Relaxed structures from a DFT study of Cl substituting for Ni at the Σ11 (113)[1-10] symmetric tilt grain boundary in fluorite NiSi2

They can include metastable forms and reference structures, such as a clean host or a free molecule. Learned potentials proposed many of the starting structures, and made any amorphous part.

A periodic cell (1 Cl, 41 Ni and 84 Si atoms), relaxed in r2SCAN with the first 21 atoms held:
126
Lattice="5.7128 -6.3158 0 5.7128 6.3158 0 0 0 23.3645" pbc="T T T"
Si 3.197 -3.366 0
Si 7.006 -3.366 0
Si 5.135 -1.866 0
Si 8.944 -1.866 0
Ni 1.745 0.496 0
Ni 5.553 0.496 0
Ni 9.362 0.496 0
Si 5.102 2.95 0
Si 7.039 4.45 0
Si 3.672 -0.09 1.33
Si 7.48 -0.09 1.33
Si 11.289 -0.09 1.33
Ni 3.865 -2.356 1.942
Ni 7.674 -2.356 1.942
Ni 5.769 3.96 1.942
Ni 3.865 -2.356 21.422
Ni 7.674 -2.356 21.422
Ni 5.769 3.96 21.422
Si 3.672 -0.09 22.034
Si 7.48 -0.09 22.034
Si 11.289 -0.09 22.034
Si 1.856 1.625 2.08
Si 5.676 1.63 2.076
Si 9.499 1.629 2.076
Si 3.838 3.451 3.047
Si 5.742 -2.872 3.059
Si 7.652 3.46 3.054
Ni 3.778 1.097 3.32
Ni 7.619 1.096 3.31
Ni 5.699 -5.22 3.363
Si 7.615 -1.168 3.845
Si 3.806 -1.167 3.854
Si 5.713 5.144 3.853
Si 5.71 0.539 4.49
Si 9.508 0.549 4.562
Si 1.9 0.572 4.58
Ni 1.913 -1.667 5.139
Ni 5.708 -1.693 5.127
Ni 9.518 -1.706 5.121
Si 3.803 2.296 5.309
Si 7.65 2.327 5.294
Si 5.714 -4.001 5.359
Si 3.808 -2.261 6.333
Si 7.609 -2.234 6.306
Si 5.725 4.056 6.297
Ni 5.773 1.729 6.395
Ni 9.518 1.754 6.518
Ni 1.905 1.755 6.585
Si 1.872 -0.519 7.141
Si 5.692 -0.499 7.093
Si 9.502 -0.489 7.07
Si 3.888 1.265 7.679
Si 5.676 -5.131 7.816
Si 7.596 1.233 7.779
Ni 3.789 -1.084 8.343
Ni 7.637 -1.009 8.328
Ni 5.624 5.225 8.342
Si 5.565 2.867 8.495
Si 3.723 -3.452 8.628
Si 7.552 -3.306 8.575
Si 5.764 -1.593 9.532
Si 1.817 -1.631 9.598
Ni 5.663 -3.927 9.723
Si 9.494 -1.609 9.682
Ni 7.406 2.382 9.721
Cl 3.409 1.44 10.203
Si 5.775 -6.224 10.37
Si 7.698 0.145 10.37
Si 3.833 -0.603 10.678
Si 6.309 -2.902 11.645
Si 4.343 -4.371 11.67
Ni 5.876 -0.567 11.744
Si 6.162 1.857 11.717
Si 8.124 3.325 11.695
Si 4.218 3.456 11.702
Ni 9.61 -0.355 11.756
Ni 1.891 -0.622 11.878
Si 1.973 1.721 12.479
Si 5.733 -6.278 13.093
Si 3.922 0.082 13.075
Si 7.704 0.099 13.068
Ni 5.684 -3.995 13.633
Ni 7.494 2.322 13.652
Ni 3.751 2.373 13.674
Si 5.736 -1.656 13.825
Si 9.527 -1.594 13.816
Si 1.865 -1.703 13.891
Si 3.755 -3.456 14.725
Si 7.574 -3.426 14.814
Si 5.666 2.901 14.794
Ni 3.804 -1.104 15.05
Ni 7.614 -1.111 15.078
Ni 5.68 5.24 15.116
Si 5.676 -5.134 15.595
Si 3.803 1.17 15.601
Si 7.586 1.162 15.573
Si 1.896 -0.54 16.281
Si 5.703 -0.545 16.285
Si 9.493 -0.529 16.308
Ni 1.878 1.715 16.834
Ni 9.484 1.729 16.827
Ni 5.692 1.712 16.85
Si 3.802 -2.294 17.056
Si 7.615 -2.29 17.092
Si 5.702 4.018 17.09
Si 5.681 -4.028 18.025
Si 3.783 2.289 18.035
Si 7.593 2.295 18.029
Ni 1.903 -1.715 18.241
Ni 5.706 -1.723 18.244
Ni 9.514 -1.72 18.261
Si 1.883 0.532 18.809
Si 5.692 0.526 18.815
Si 9.498 0.537 18.803
Si 3.8 -1.185 19.514
Si 7.605 -1.18 19.522
Si 5.707 5.135 19.518
Ni 5.685 -5.228 20.016
Ni 3.78 1.083 20.023
Ni 7.592 1.087 20.021
Si 5.739 -2.882 20.317
Si 3.835 3.43 20.325
Si 7.645 3.437 20.316
Si 1.856 1.625 21.279
Si 5.668 1.626 21.279
Si 9.478 1.626 21.28

A periodic cell (1 Cl, 41 Ni and 84 Si atoms), relaxed in r2SCAN with the first 21 atoms held:
126
Lattice="5.7128 -6.3158 0 5.7128 6.3158 0 0 0 23.3645" pbc="T T T"
Si 3.197 -3.366 0
Si 7.006 -3.366 0
Si 5.135 -1.866 0
Si 8.944 -1.866 0
Ni 1.745 0.496 0
Ni 5.553 0.496 0
Ni 9.362 0.496 0
Si 5.102 2.95 0
Si 7.039 4.45 0
Si 3.672 -0.09 1.33
Si 7.48 -0.09 1.33
Si 11.289 -0.09 1.33
Ni 3.865 -2.356 1.942
Ni 7.674 -2.356 1.942
Ni 5.769 3.96 1.942
Ni 3.865 -2.356 21.422
Ni 7.674 -2.356 21.422
Ni 5.769 3.96 21.422
Si 3.672 -0.09 22.034
Si 7.48 -0.09 22.034
Si 11.289 -0.09 22.034
Si 1.871 1.631 2.082
Si 5.676 1.629 2.079
Si 9.487 1.631 2.083
Si 5.74 -2.886 3.021
Si 3.843 3.442 3.041
Si 7.646 3.443 3.056
Ni 5.702 -5.229 3.334
Ni 3.793 1.096 3.34
Ni 7.6 1.093 3.338
Si 3.786 -1.17 3.835
Si 7.618 -1.173 3.837
Si 5.722 5.137 3.848
Si 1.896 0.533 4.546
Si 9.513 0.543 4.544
Si 5.701 0.557 4.557
Ni 1.907 -1.707 5.139
Ni 5.686 -1.704 5.059
Ni 9.543 -1.705 5.102
Si 5.702 -4.007 5.315
Si 3.804 2.311 5.328
Si 7.609 2.302 5.335
Si 7.601 -2.302 6.196
Si 3.822 -2.281 6.293
Si 5.718 4.062 6.336
Ni 1.897 1.732 6.489
Ni 9.523 1.726 6.504
Ni 5.701 1.766 6.529
Si 5.663 -0.505 7.011
Si 1.903 -0.514 7.099
Si 9.529 -0.531 7.064
Si 5.724 -5.098 7.776
Si 3.801 1.19 7.767
Si 7.616 1.195 7.762
Ni 7.539 -1.094 8.105
Ni 3.818 -1.066 8.292
Ni 5.717 5.283 8.352
Si 3.859 -3.41 8.57
Si 7.652 -3.419 8.555
Si 5.752 2.899 8.657
Si 9.448 -1.672 9.385
Si 5.77 -1.598 9.533
Si 1.981 -1.648 9.588
Ni 5.758 -3.888 9.683
Ni 3.803 2.306 9.708
Ni 7.706 2.332 9.703
Si 7.831 -0.065 10.14
Si 4.016 0.056 10.344
Si 0.366 0.253 10.263
Si 4.613 -4.534 11.684
Si 2.793 -2.966 11.684
Si 6.388 -2.897 11.682
Ni 6.056 -0.631 11.682
Ni 2.178 -0.395 11.684
Si 6.908 1.544 11.683
Si 2.472 1.941 11.682
Si 4.832 2.347 11.68
Cl 5.272 4.432 11.681
Si 4.014 0.058 13.023
Si 0.361 0.251 13.106
Si 7.823 -0.063 13.231
Ni 5.758 -3.89 13.683
Ni 3.802 2.307 13.654
Ni 7.701 2.33 13.664
Si 1.975 -1.65 13.778
Si 5.768 -1.599 13.833
Si 9.445 -1.671 13.981
Si 5.748 2.901 14.71
Si 3.857 -3.411 14.794
Si 7.65 -3.419 14.81
Ni 5.713 5.282 15.015
Ni 3.814 -1.068 15.071
Ni 7.536 -1.097 15.262
Si 5.723 -5.1 15.591
Si 3.8 1.189 15.597
Si 7.613 1.193 15.605
Si 1.901 -0.514 16.265
Si 9.526 -0.531 16.303
Si 5.66 -0.505 16.355
Ni 5.697 1.765 16.837
Ni 1.896 1.731 16.875
Ni 9.52 1.726 16.861
Si 5.715 4.061 17.031
Si 3.82 -2.281 17.072
Si 7.6 -2.303 17.171
Si 5.7 -4.007 18.049
Si 3.801 2.311 18.036
Si 7.607 2.303 18.029
Ni 1.906 -1.706 18.226
Ni 5.685 -1.705 18.307
Ni 9.541 -1.705 18.264
Si 1.897 0.534 18.82
Si 9.512 0.543 18.821
Si 5.7 0.556 18.809
Si 3.784 -1.169 19.529
Si 7.616 -1.171 19.527
Si 5.72 5.139 19.517
Ni 5.702 -5.228 20.031
Ni 3.792 1.097 20.026
Ni 7.599 1.094 20.027
Si 5.74 -2.887 20.342
Si 3.842 3.442 20.323
Si 7.645 3.443 20.307
Si 1.87 1.632 21.282
Si 5.674 1.629 21.284
Si 9.486 1.632 21.281

A periodic cell (1 Cl, 41 Ni and 84 Si atoms), relaxed in r2SCAN with the first 21 atoms held:
126
Lattice="5.7128 -6.3158 0 5.7128 6.3158 0 0 0 23.3645" pbc="T T T"
Si 3.197 -3.366 0
Si 7.006 -3.366 0
Si 5.135 -1.866 0
Si 8.944 -1.866 0
Ni 1.745 0.496 0
Ni 5.553 0.496 0
Ni 9.362 0.496 0
Si 5.102 2.95 0
Si 7.039 4.45 0
Si 3.672 -0.09 1.33
Si 7.48 -0.09 1.33
Si 11.289 -0.09 1.33
Ni 3.865 -2.356 1.942
Ni 7.674 -2.356 1.942
Ni 5.769 3.96 1.942
Ni 3.865 -2.356 21.422
Ni 7.674 -2.356 21.422
Ni 5.769 3.96 21.422
Si 3.672 -0.09 22.034
Si 7.48 -0.09 22.034
Si 11.289 -0.09 22.034
Si 1.864 1.629 2.079
Si 5.673 1.627 2.073
Si 9.469 1.624 2.084
Si 7.646 3.433 3.044
Si 5.746 -2.862 3.07
Si 3.828 3.45 3.065
Ni 5.682 -5.222 3.329
Ni 3.801 1.085 3.315
Ni 7.574 1.087 3.331
Si 3.822 -1.177 3.85
Si 7.603 -1.176 3.857
Si 5.699 5.142 3.866
Si 1.898 0.526 4.508
Si 9.488 0.551 4.542
Si 5.682 0.534 4.577
Ni 1.926 -1.719 5.107
Ni 5.732 -1.712 5.172
Ni 9.486 -1.67 5.165
Si 5.685 -4.029 5.334
Si 3.761 2.325 5.294
Si 7.562 2.301 5.323
Si 3.814 -2.253 6.333
Si 5.717 4.059 6.282
Ni 1.903 1.669 6.446
Si 7.604 -2.244 6.47
Ni 9.451 1.715 6.503
Ni 5.634 1.781 6.472
Si 1.948 -0.543 7.078
Si 5.738 -0.48 7.148
Si 9.448 -0.535 7.192
Si 5.705 -5.162 7.672
Si 7.522 1.147 7.739
Si 3.783 1.228 7.808
Ni 5.774 5.247 8.269
Ni 3.824 -1.036 8.374
Si 7.54 -3.502 8.518
Si 3.756 -3.414 8.522
Si 5.67 2.9 8.565
Ni 5.615 -4.069 9.572
Si 1.904 -1.546 9.566
Si 9.703 -1.544 9.586
Ni 7.554 2.389 9.669
Ni 3.714 2.506 9.704
Cl 6.885 -1.095 10.08
Si 8.453 0.454 10.239
Si 3.885 0.221 10.316
Si 0.104 0.095 10.396
Si 4.637 -2.207 10.55
Si 6.232 -3.856 11.643
Si 2.565 -2.83 11.579
Si 6.286 1.915 11.618
Ni 1.997 -0.454 11.708
Si 2.685 1.858 11.697
Si 4.473 3.445 11.709
Ni 5.632 -0.362 11.812
Ni 9.695 -0.55 11.86
Si 9.595 1.666 12.502
Si 7.633 0.056 13.042
Si 0.149 0.082 13.067
Si 3.852 0.118 13.1
Ni 7.657 2.393 13.569
Ni 3.776 2.361 13.663
Ni 5.65 -3.974 13.753
Si 5.735 -1.655 13.774
Si 1.953 -1.592 13.774
Si 9.539 -1.668 13.876
Si 5.732 2.882 14.724
Si 3.786 -3.384 14.824
Si 7.607 -3.402 14.76
Ni 3.816 -1.073 15.082
Ni 7.632 -1.054 15.079
Ni 5.756 5.215 15.078
Si 7.614 1.206 15.543
Si 5.73 -5.161 15.636
Si 3.815 1.195 15.578
Si 1.926 -0.523 16.298
Si 5.723 -0.531 16.267
Si 9.544 -0.53 16.279
Ni 1.913 1.736 16.848
Ni 5.722 1.728 16.817
Ni 9.506 1.727 16.836
Si 3.823 -2.274 17.089
Si 7.632 -2.275 17.06
Si 5.739 4.021 17.062
Si 5.709 -4.019 18.029
Si 3.818 2.3 18.02
Si 7.608 2.295 18.03
Ni 5.728 -1.713 18.24
Ni 9.543 -1.712 18.237
Ni 1.92 -1.713 18.254
Si 1.902 0.539 18.811
Si 5.711 0.539 18.792
Si 9.511 0.536 18.805
Si 3.819 -1.175 19.521
Si 7.626 -1.183 19.511
Si 5.72 5.136 19.514
Ni 5.696 -5.228 20.019
Ni 3.802 1.091 20.015
Ni 7.601 1.084 20.02
Si 5.744 -2.877 20.315
Si 3.841 3.44 20.311
Si 7.647 3.432 20.319
Si 1.871 1.627 21.277
Si 5.678 1.627 21.279
Si 9.483 1.626 21.279

A periodic cell (42 Ni and 84 Si atoms), relaxed in r2SCAN with the first 21 atoms held:
126
Lattice="5.7128 -6.3158 0 5.7128 6.3158 0 0 0 23.3645" pbc="T T T"
Si 3.197 -3.366 0
Si 7.006 -3.366 0
Si 5.135 -1.866 0
Si 8.944 -1.866 0
Ni 1.745 0.496 0
Ni 5.553 0.496 0
Ni 9.362 0.496 0
Si 5.102 2.95 0
Si 7.039 4.45 0
Si 3.672 -0.09 1.33
Si 7.48 -0.09 1.33
Si 11.289 -0.09 1.33
Ni 3.865 -2.356 1.942
Ni 7.674 -2.356 1.942
Ni 5.769 3.96 1.942
Ni 3.865 -2.356 21.422
Ni 7.674 -2.356 21.422
Ni 5.769 3.96 21.422
Si 3.672 -0.09 22.034
Si 7.48 -0.09 22.034
Si 11.289 -0.09 22.034
Si 1.862 1.622 2.089
Si 5.664 1.621 2.093
Si 9.472 1.621 2.088
Si 5.742 -2.872 3.086
Si 3.832 3.423 3.064
Si 7.644 3.43 3.068
Ni 5.685 -5.231 3.342
Ni 7.584 1.078 3.341
Ni 3.78 1.075 3.352
Si 3.816 -1.194 3.882
Si 7.61 -1.197 3.875
Si 5.707 5.128 3.871
Si 1.877 0.528 4.568
Si 5.691 0.517 4.578
Si 9.5 0.515 4.557
Ni 1.903 -1.725 5.152
Ni 5.727 -1.716 5.207
Ni 9.521 -1.735 5.15
Si 5.691 -4.041 5.354
Si 3.786 2.266 5.361
Si 7.575 2.272 5.359
Si 5.708 3.98 6.326
Si 3.799 -2.286 6.353
Si 7.627 -2.274 6.399
Ni 1.875 1.697 6.543
Ni 9.485 1.693 6.504
Ni 5.686 1.65 6.555
Si 1.879 -0.554 7.135
Si 9.394 -0.573 7.172
Si 5.769 -0.636 7.295
Si 5.679 -5.163 7.795
Si 7.572 1.024 7.822
Si 3.77 1.15 7.821
Ni 5.654 5.212 8.302
Ni 3.743 -1.123 8.414
Si 3.68 -3.544 8.538
Si 7.489 -3.353 8.608
Si 5.646 2.866 8.606
Ni 6.274 -1.558 9.408
Si 1.795 -1.685 9.604
Si 9.429 -1.587 9.556
Ni 5.567 -4.021 9.73
Ni 7.501 2.251 9.712
Ni 3.681 2.434 9.684
Si 5.771 -6.249 10.339
Si 7.654 -0.004 10.326
Si 3.872 0.265 10.335
Si 4.409 -2.122 10.444
Si 6.389 -2.897 11.607
Si 8.27 3.345 11.609
Si 4.418 3.376 11.647
Ni 9.637 -0.572 11.702
Ni 5.727 -0.505 11.709
Ni 1.949 -0.39 11.672
Si 6.262 1.839 11.679
Si 2.467 1.902 11.685
Si 4.383 -4.571 11.754
Si 0.102 0.089 13.014
Si 3.867 0.104 13.022
Si 7.713 0.08 12.97
Ni 5.676 -3.933 13.601
Ni 3.753 2.353 13.617
Ni 7.603 2.384 13.574
Si 1.954 -1.601 13.726
Si 5.751 -1.621 13.776
Si 9.553 -1.644 13.779
Si 3.798 -3.414 14.731
Si 7.595 -3.411 14.732
Si 5.703 2.889 14.707
Ni 3.828 -1.079 15.036
Ni 7.642 -1.06 15.027
Ni 5.743 5.236 15.019
Si 5.717 -5.121 15.525
Si 3.812 1.191 15.539
Si 7.63 1.207 15.514
Si 1.919 -0.527 16.245
Si 5.73 -0.521 16.241
Si 9.542 -0.525 16.242
Ni 1.9 1.73 16.811
Ni 5.717 1.734 16.799
Ni 9.523 1.728 16.812
Si 3.822 -2.281 17.034
Si 7.63 -2.274 17.026
Si 5.729 4.038 17.02
Si 5.71 -4.017 18.005
Si 3.807 2.295 18
Si 7.615 2.294 18.002
Ni 1.916 -1.712 18.219
Ni 5.727 -1.706 18.215
Ni 9.537 -1.713 18.214
Si 1.893 0.541 18.783
Si 5.705 0.546 18.778
Si 9.51 0.54 18.783
Si 3.815 -1.18 19.499
Si 7.625 -1.182 19.498
Si 5.719 5.133 19.498
Ni 5.694 -5.228 20.009
Ni 3.791 1.089 20.006
Ni 7.599 1.087 20.01
Si 5.743 -2.875 20.296
Si 3.84 3.441 20.295
Si 7.647 3.439 20.298
Si 1.866 1.625 21.271
Si 5.673 1.625 21.271
Si 9.483 1.625 21.271

A periodic cell (1 Cl, 41 Ni and 84 Si atoms), relaxed in r2SCAN with the first 21 atoms held:
126
Lattice="5.7128 -6.3158 0 5.7128 6.3158 0 0 0 23.3645" pbc="T T T"
Si 3.197 -3.366 0
Si 7.006 -3.366 0
Si 5.135 -1.866 0
Si 8.944 -1.866 0
Ni 1.745 0.496 0
Ni 5.553 0.496 0
Ni 9.362 0.496 0
Si 5.102 2.95 0
Si 7.039 4.45 0
Si 3.672 -0.09 1.33
Si 7.48 -0.09 1.33
Si 11.289 -0.09 1.33
Ni 3.865 -2.356 1.942
Ni 7.674 -2.356 1.942
Ni 5.769 3.96 1.942
Ni 3.865 -2.356 21.422
Ni 7.674 -2.356 21.422
Ni 5.769 3.96 21.422
Si 3.672 -0.09 22.034
Si 7.48 -0.09 22.034
Si 11.289 -0.09 22.034
Si 1.858 1.626 2.085
Si 5.668 1.622 2.084
Si 9.457 1.622 2.091
Si 5.741 -2.873 3.052
Si 3.84 3.436 3.073
Si 7.644 3.424 3.05
Ni 5.674 -5.23 3.328
Ni 3.788 1.084 3.329
Ni 7.565 1.081 3.369
Si 3.808 -1.182 3.849
Si 7.621 -1.186 3.858
Si 5.711 5.134 3.854
Si 1.889 0.519 4.535
Si 9.495 0.536 4.558
Si 5.664 0.551 4.616
Ni 1.906 -1.743 5.105
Ni 5.722 -1.709 5.13
Ni 9.546 -1.707 5.143
Si 5.668 -4.028 5.314
Si 3.798 2.282 5.346
Si 7.553 2.276 5.371
Si 3.81 -2.267 6.293
Si 7.628 -2.284 6.296
Si 5.743 4.023 6.342
Ni 1.872 1.715 6.445
Ni 9.475 1.713 6.534
Ni 5.644 1.717 6.644
Si 5.743 -0.562 7.13
Si 1.951 -0.518 7.054
Si 9.563 -0.541 7.11
Si 5.723 -5.135 7.729
Si 7.59 1.14 7.823
Si 3.748 1.329 8.182
Ni 3.823 -1.078 8.309
Ni 5.821 5.252 8.319
Ni 7.71 -1.153 8.381
Si 7.572 -3.486 8.478
Si 3.715 -3.422 8.539
Si 5.619 2.91 8.732
Ni 5.608 -3.937 9.643
Si 1.975 -1.623 9.619
Si 5.697 -1.605 9.609
Si 9.709 -1.579 9.566
Ni 7.564 2.312 9.812
Si 0.174 0.133 10.327
Si 3.844 0.086 10.334
Si 7.614 -0.017 10.388
Si 9.562 1.581 10.836
Cl 7.986 -3.281 11.158
Si 2.605 -2.802 11.732
Si 5.027 -2.831 11.73
Ni 9.644 -0.499 11.685
Ni 1.991 -0.419 11.738
Ni 5.709 -0.384 11.707
Si 6.178 1.904 11.691
Si 4.384 3.497 11.752
Si 1.919 1.622 12.713
Si 5.689 -6.211 13.022
Si 7.698 0.114 13.009
Si 3.92 0.172 13.054
Ni 7.539 2.402 13.566
Ni 5.747 -3.916 13.656
Si 1.898 -1.584 13.811
Si 5.75 -1.571 13.795
Si 9.535 -1.605 13.839
Ni 3.779 2.385 13.788
Si 3.777 -3.421 14.712
Si 7.596 -3.331 14.836
Si 5.724 2.919 14.794
Ni 3.818 -1.072 15.049
Ni 7.628 -1.02 15.052
Ni 5.719 5.278 15.066
Si 7.605 1.24 15.535
Si 5.687 -5.094 15.593
Si 3.825 1.178 15.652
Si 1.913 -0.503 16.279
Si 5.716 -0.507 16.277
Si 9.526 -0.494 16.285
Ni 1.886 1.759 16.844
Ni 9.494 1.752 16.826
Ni 5.726 1.74 16.863
Si 3.813 -2.27 17.047
Si 7.625 -2.236 17.079
Si 5.728 4.053 17.062
Si 5.686 -4.006 18.025
Si 3.804 2.308 18.035
Si 7.615 2.316 18.036
Ni 1.915 -1.689 18.238
Ni 5.718 -1.697 18.236
Ni 9.533 -1.698 18.237
Si 5.708 0.549 18.82
Si 1.891 0.556 18.813
Si 9.508 0.555 18.797
Si 3.81 -1.171 19.514
Si 7.618 -1.169 19.521
Si 5.716 5.146 19.515
Ni 5.688 -5.218 20.02
Ni 3.79 1.096 20.025
Ni 7.607 1.095 20.026
Si 5.741 -2.867 20.312
Si 3.839 3.449 20.313
Si 7.648 3.448 20.313
Si 1.862 1.628 21.281
Si 5.677 1.628 21.281
Si 9.483 1.628 21.286

A periodic cell (42 Ni and 84 Si atoms), relaxed in r2SCAN with the first 21 atoms held:
126
Lattice="5.7128 -6.3158 0 5.7128 6.3158 0 0 0 23.3645" pbc="T T T"
Si 3.197 -3.366 0
Si 7.006 -3.366 0
Si 5.135 -1.866 0
Si 8.944 -1.866 0
Ni 1.745 0.496 0
Ni 5.553 0.496 0
Ni 9.362 0.496 0
Si 5.102 2.95 0
Si 7.039 4.45 0
Si 3.672 -0.09 1.33
Si 7.48 -0.09 1.33
Si 11.289 -0.09 1.33
Ni 3.865 -2.356 1.942
Ni 7.674 -2.356 1.942
Ni 5.769 3.96 1.942
Ni 3.865 -2.356 21.422
Ni 7.674 -2.356 21.422
Ni 5.769 3.96 21.422
Si 3.672 -0.09 22.034
Si 7.48 -0.09 22.034
Si 11.289 -0.09 22.034
Si 1.862 1.622 2.089
Si 5.676 1.622 2.087
Si 9.474 1.619 2.09
Si 5.742 -2.884 3.061
Si 3.838 3.426 3.074
Si 7.644 3.42 3.054
Ni 5.687 -5.24 3.348
Ni 3.796 1.072 3.333
Ni 7.59 1.072 3.357
Si 3.81 -1.195 3.862
Si 7.618 -1.197 3.865
Si 5.704 5.12 3.862
Si 1.9 0.505 4.545
Si 5.689 0.527 4.59
Si 9.502 0.524 4.573
Ni 1.896 -1.753 5.123
Ni 5.726 -1.733 5.149
Ni 9.531 -1.727 5.153
Si 5.682 -4.045 5.34
Si 3.805 2.257 5.351
Si 7.584 2.262 5.356
Si 3.805 -2.276 6.312
Si 7.629 -2.306 6.339
Si 5.725 4.002 6.346
Ni 1.885 1.674 6.484
Ni 5.692 1.684 6.585
Ni 9.486 1.705 6.556
Si 1.891 -0.561 7.083
Si 5.731 -0.57 7.131
Si 9.514 -0.559 7.12
Si 5.709 -5.166 7.763
Si 7.597 1.156 7.837
Si 3.837 1.3 8.13
Ni 3.785 -1.061 8.314
Ni 7.662 -1.126 8.405
Ni 5.699 5.204 8.361
Si 7.644 -3.568 8.501
Si 3.76 -3.416 8.569
Si 5.631 2.876 8.674
Si 1.919 -1.559 9.598
Si 5.681 -1.542 9.587
Ni 5.67 -3.931 9.652
Si 9.601 -1.532 9.692
Ni 7.565 2.369 9.773
Si 5.8 -6.173 10.367
Si 3.842 0.126 10.352
Si 7.643 0.094 10.405
Ni 7.754 -2.747 10.545
Si 9.624 1.908 11.057
Si 6.043 1.95 11.637
Si 5.711 -2.822 11.693
Ni 1.982 -0.364 11.707
Ni 5.714 -0.401 11.703
Ni 9.592 -0.315 11.721
Si 4.055 3.394 11.652
Si 8.01 3.539 11.711
Si 1.989 1.963 12.251
Si 5.745 -6.137 13.027
Si 7.66 0.187 13.034
Si 3.856 0.177 13.06
Ni 7.497 2.455 13.599
Ni 5.801 -3.892 13.652
Ni 3.745 2.427 13.707
Si 1.898 -1.515 13.811
Si 5.722 -1.534 13.815
Si 9.547 -1.54 13.783
Si 3.789 -3.396 14.698
Si 7.614 -3.333 14.823
Si 5.672 2.959 14.788
Ni 7.624 -1.004 15.042
Ni 3.81 -1.047 15.057
Ni 5.715 5.305 15.057
Si 7.597 1.262 15.536
Si 5.709 -5.073 15.574
Si 3.809 1.218 15.597
Si 1.906 -0.49 16.287
Si 5.714 -0.487 16.28
Si 9.521 -0.478 16.265
Ni 1.898 1.768 16.845
Ni 5.704 1.76 16.846
Ni 9.502 1.771 16.807
Si 3.809 -2.252 17.041
Si 7.623 -2.224 17.063
Si 5.718 4.075 17.054
Si 5.691 -3.994 18.019
Si 3.8 2.321 18.037
Si 7.609 2.324 18.02
Ni 1.907 -1.686 18.24
Ni 5.715 -1.686 18.235
Ni 9.527 -1.679 18.23
Si 1.892 0.563 18.809
Si 5.699 0.562 18.808
Si 9.507 0.571 18.784
Si 3.807 -1.167 19.512
Si 7.616 -1.163 19.516
Si 5.711 5.152 19.514
Ni 5.686 -5.213 20.016
Ni 3.789 1.1 20.029
Ni 7.601 1.102 20.016
Si 5.742 -2.863 20.307
Si 3.838 3.456 20.306
Si 7.647 3.452 20.308
Si 1.86 1.629 21.28
Si 5.676 1.63 21.279
Si 9.48 1.629 21.28

A slab (1 Cl, 41 Ni and 84 Si atoms), relaxed in r2SCAN with the first 21 atoms held:
126
Lattice="5.7128 -6.3158 0 5.7128 6.3158 0 0 0 35.05" pbc="T T F"
Ni 3.911 -2.376 16.39
Ni 7.72 -2.376 16.39
Ni 5.816 3.94 16.39
Si 3.719 -0.104 16.989
Si 7.528 -0.104 16.989
Si 5.624 6.212 16.989
Si 3.239 -3.394 18.323
Si 7.047 -3.394 18.323
Si 5.179 -1.893 18.329
Si 8.988 -1.893 18.329
Ni 1.791 0.472 18.328
Ni 5.599 0.472 18.328
Ni 9.408 0.472 18.328
Si 5.143 2.922 18.323
Si 7.084 4.423 18.329
Si 3.718 -0.099 19.673
Si 7.527 -0.099 19.673
Si 5.623 6.217 19.673
Ni 3.9 -2.373 20.252
Ni 7.709 -2.373 20.252
Ni 5.804 3.943 20.252
Si 5.75 -2.816 6.496
Si 3.845 3.5 6.497
Si 7.654 3.5 6.496
Ni 1.942 -0.483 6.909
Ni 5.75 -0.483 6.909
Ni 9.559 -0.483 6.908
Si 1.936 1.874 7.083
Si 5.745 1.874 7.084
Si 9.553 1.874 7.083
Si 5.751 -6.23 7.939
Si 3.847 0.085 7.939
Si 7.656 0.085 7.939
Ni 5.746 -3.958 8.575
Ni 3.842 2.357 8.576
Ni 7.65 2.357 8.575
Si 1.94 -1.661 8.811
Si 5.748 -1.661 8.811
Si 9.557 -1.661 8.811
Si 3.842 -3.406 9.694
Si 7.65 -3.406 9.695
Si 5.746 2.91 9.695
Ni 3.845 -1.091 10.037
Ni 7.654 -1.09 10.038
Ni 5.749 5.225 10.038
Si 5.742 -5.143 10.489
Si 3.838 1.172 10.489
Si 7.646 1.173 10.489
Si 1.941 -0.552 11.231
Si 5.749 -0.552 11.231
Si 9.558 -0.552 11.232
Ni 1.931 1.723 11.745
Ni 5.739 1.723 11.746
Ni 9.548 1.723 11.744
Si 3.85 -2.287 12.031
Si 7.659 -2.286 12.031
Si 5.755 4.029 12.031
Si 5.739 -4.032 12.956
Si 3.835 2.284 12.956
Si 7.644 2.284 12.956
Ni 1.946 -1.725 13.212
Ni 5.754 -1.725 13.212
Ni 9.563 -1.726 13.213
Si 1.933 0.532 13.733
Si 5.741 0.533 13.734
Si 9.549 0.532 13.732
Si 3.847 -1.197 14.479
Si 7.655 -1.197 14.479
Si 5.751 5.119 14.479
Ni 5.734 -5.24 14.958
Ni 3.83 1.076 14.961
Ni 7.639 1.076 14.958
Si 5.787 -2.893 15.27
Si 3.883 3.423 15.271
Si 7.691 3.423 15.27
Si 1.904 1.607 16.233
Si 5.715 1.607 16.232
Si 9.522 1.607 16.233
Si 1.894 1.612 20.422
Si 5.703 1.612 20.422
Si 9.513 1.613 20.424
Si 5.777 -2.882 21.388
Si 3.87 3.428 21.396
Si 7.677 3.434 21.388
Ni 5.724 -5.226 21.692
Ni 3.817 1.083 21.68
Ni 7.625 1.09 21.693
Si 3.831 -1.192 22.181
Si 7.645 -1.184 22.163
Si 5.731 5.132 22.164
Si 1.928 0.553 22.944
Si 5.722 0.554 22.944
Si 9.537 0.568 22.933
Ni 1.905 -1.715 23.427
Ni 5.762 -1.714 23.428
Ni 9.547 -1.701 23.424
Si 5.734 -4.011 23.693
Si 3.822 2.288 23.707
Si 7.623 2.305 23.694
Si 3.834 -2.197 24.636
Si 7.655 -2.256 24.656
Si 5.727 4.06 24.656
Ni 1.917 1.74 24.913
Ni 5.726 1.737 24.917
Ni 9.534 1.812 24.898
Si 1.882 -0.535 25.423
Si 5.789 -0.539 25.424
Si 9.546 -0.478 25.369
Si 5.719 -5.078 26.176
Si 7.642 1.235 26.178
Ni 3.834 -0.933 26.523
Ni 7.733 -1.065 26.626
Si 3.825 1.438 26.555
Ni 5.648 5.256 26.623
Si 7.696 -3.358 26.969
Si 3.831 -3.291 27.023
Si 5.675 2.961 26.969
Ni 5.779 -3.787 28.009
Si 1.934 -1.462 27.983
Si 5.721 -1.461 27.982
Ni 7.592 2.529 28.008
Si 9.545 -1.072 28.197
Si 5.824 -6.013 28.571
Si 3.827 0.043 28.648
Si 7.555 0.303 28.57
Cl 3.831 3.82 29.736
